Relaxed structures: Fm-3m SrO(100) on I41/a CaWO4(001)

2 cells of SrO(100) on 1 of CaWO4(001), with [010] along [100]; the film is strained by +1.4% and +1.4% in the plane and −0.5% along its normal. The learned potential PET-MAD placed the film on the substrate, for up to three pairs of terminations. DFT then relaxed up to 6 Å on each side of the interface, with the rest of the substrate held and the rest of the film rigid, and the same atoms of each slab alone.

The interface (7 Ca, 42 O, 14 Sr and 7 W atoms), relaxed in r2SCAN+rVV10:
70
Lattice="5.2217 0 0 0 5.2217 0 0 0 50.4" pbc="T T F"
O 4.329 1.166 6.835
O 0.888 4.069 6.835
W 5.217 0.004 7.819
Ca 2.607 2.612 7.843
O 1.287 0.911 8.721
O 3.929 4.314 8.719
O 3.968 1.751 9.633
O 1.252 3.473 9.635
Ca 2.609 0.001 10.574
W 5.221 2.611 10.582
O 0.816 1.363 11.561
O 4.404 3.86 11.561
O 3.429 1.351 12.446
O 1.793 3.87 12.446
Ca 0 0 13.424
W 2.611 2.611 13.424
O 1.351 1.793 14.402
O 3.87 3.429 14.402
O 3.87 0.818 15.261
O 1.351 4.404 15.261
W 2.611 0 16.239
Ca 0 2.611 16.239
O 1.793 1.26 17.217
O 3.429 3.962 17.217
O 4.404 1.26 18.076
O 0.818 3.962 18.076
W 0 0 19.053
Ca 2.611 2.611 19.053
O 1.26 0.818 20.031
O 3.962 4.404 20.031
O 3.984 1.792 20.901
O 1.237 3.431 20.918
Ca 2.604 0.006 21.88
W 5.212 2.615 21.904
O 4.354 3.882 22.845
O 0.878 1.38 22.86
O 3.54 1.365 23.669
O 1.7 3.908 23.758
W 2.63 2.613 24.615
Ca 5.211 0.029 24.677
O 1.517 1.66 25.603
O 3.824 3.478 25.589
O 4.194 1.027 28.138
Sr 1.568 1.087 28.159
Sr 4.166 3.675 28.16
O 1.525 3.75 28.203
O 1.561 1.096 30.672
Sr 4.17 1.074 30.678
Sr 1.553 3.697 30.686
O 4.158 3.68 30.675
Sr 1.554 1.082 33.233
O 4.165 1.082 33.233
O 1.554 3.693 33.233
Sr 4.165 3.693 33.233
O 1.554 1.082 35.795
Sr 4.165 1.082 35.795
Sr 1.554 3.693 35.795
O 4.165 3.693 35.795
Sr 1.554 1.082 38.357
O 4.165 1.082 38.357
O 1.554 3.693 38.357
Sr 4.165 3.693 38.357
O 1.551 1.079 40.921
Sr 4.166 1.083 40.919
Sr 1.555 3.694 40.919
O 4.162 3.69 40.921
Sr 1.552 1.08 43.446
O 4.163 1.073 43.384
O 1.552 3.684 43.384
Sr 4.163 3.691 43.446

The strained slab of Fm-3m SrO(100) alone (14 O and 14 Sr atoms), relaxed in r2SCAN+rVV10:
28
Lattice="5.2217 0 0 0 5.2217 0 0 0 28.8" pbc="T T F"
Sr 1.535 1.1 6.761
O 4.146 1.097 6.815
O 1.535 3.707 6.815
Sr 4.146 3.711 6.761
O 1.535 1.099 9.26
Sr 4.146 1.101 9.286
Sr 1.535 3.711 9.286
O 4.146 3.71 9.26
Sr 1.536 1.101 11.839
O 4.147 1.101 11.839
O 1.536 3.712 11.839
Sr 4.147 3.712 11.839
O 1.536 1.101 14.4
Sr 4.147 1.101 14.4
Sr 1.536 3.712 14.4
O 4.147 3.712 14.4
Sr 1.536 1.101 16.962
O 4.147 1.101 16.962
O 1.536 3.712 16.962
Sr 4.147 3.712 16.962
O 1.533 1.098 19.526
Sr 4.148 1.102 19.525
Sr 1.537 3.713 19.525
O 4.143 3.709 19.526
O 4.145 1.092 21.989
O 1.534 3.703 21.989
Sr 1.534 1.099 22.051
Sr 4.145 3.71 22.051
